Relaxed structures: GaAs0.25P0.75/Al0.375Ga0.625As on GaAs(001)

Each layer is strained to the substrate's lattice, and an alloy is one quasirandom cell.

A superlattice of the two layers (Al9As30Ga39P18), relaxed in r2SCAN:
96
Lattice="7.9917 0 0 0 7.9917 0 0 0 33.0083" pbc="T T T"
Ga 4.044 7.981 0.638
Ga 7.943 0.002 0.66
Ga 4 4.009 0.681
Ga 7.989 3.996 0.695
P 2.008 4.004 2.004
P 5.985 4.002 2.008
As 2.008 7.985 2
P 5.983 7.986 2.008
Ga 2.047 2.042 3.343
Ga 5.948 2.001 3.316
Ga 5.99 5.991 3.339
Ga 2.002 5.95 3.371
P 4.002 2.006 4.691
As 7.987 2.004 4.683
P 4.002 5.986 4.671
P 7.986 5.986 4.665
Ga 4.003 4.009 6.005
Ga 7.986 4.05 6.032
Ga 0.001 7.937 6.022
Ga 3.995 7.978 5.993
P 2.003 4.018 7.328
P 5.989 4.017 7.326
P 2.003 7.969 7.325
P 5.989 7.969 7.323
Ga 1.997 1.997 8.603
Ga 5.995 2.003 8.594
Ga 2.004 5.994 8.683
Ga 5.988 5.987 8.67
As 4.002 2.003 10.001
As 7.985 2.004 10.004
P 4.004 5.988 9.993
P 7.984 5.987 9.998
Ga 4.04 7.934 11.338
Ga 7.945 7.942 11.348
Ga 7.988 4.045 11.38
Ga 3.998 4.053 11.366
P 2.007 4.023 12.691
P 5.984 4.019 12.691
As 2.004 7.969 12.698
P 5.985 7.968 12.698
Ga 2.044 2.049 14.014
Ga 5.949 2.003 13.98
Ga 5.99 5.987 14.045
Ga 2 5.947 14.084
P 4.004 2.008 15.359
As 7.984 2.004 15.362
P 4.004 5.985 15.379
P 7.982 5.982 15.379
Ga 4.006 3.998 16.697
Ga 7.979 4.036 16.734
Al 0 7.945 16.716
Ga 3.996 7.99 16.68
As 2.007 3.998 18.118
As 5.983 3.997 18.139
As 2.006 7.989 18.113
As 5.986 7.989 18.115
Al 2.001 1.997 19.529
Al 5.991 1.992 19.536
Ga 2.011 5.993 19.532
Ga 5.981 5.997 19.539
As 0.002 1.995 20.944
As 3.994 1.994 20.949
As 0.002 5.997 20.945
As 3.994 5.999 20.965
Al 0.001 0 22.364
Al 3.995 0.006 22.376
Al 0 3.995 22.355
Ga 3.996 3.995 22.367
As 1.995 0 23.778
As 5.996 0 23.778
As 1.995 3.996 23.776
As 5.997 3.996 23.776
Ga 1.998 1.999 25.194
Ga 5.993 2 25.196
Ga 1.999 5.993 25.193
Ga 5.993 5.992 25.196
As 0.002 1.995 26.609
As 3.994 1.997 26.61
As 0.002 5.996 26.608
As 3.994 5.996 26.609
Ga 0.004 3.997 28.014
Ga 3.992 3.999 28.02
Al 0.001 7.99 28.023
Ga 3.996 7.99 28.028
As 1.994 0.007 29.443
As 5.998 0.006 29.441
As 1.996 3.99 29.443
As 5.996 3.991 29.421
Ga 1.995 5.994 30.849
Ga 5.998 5.983 30.833
Al 1.999 1.998 30.871
Al 5.992 2.009 30.853
As 4.005 5.984 32.244
As 4.005 2.011 32.267
As 7.983 2.008 32.268
As 7.983 5.986 32.267
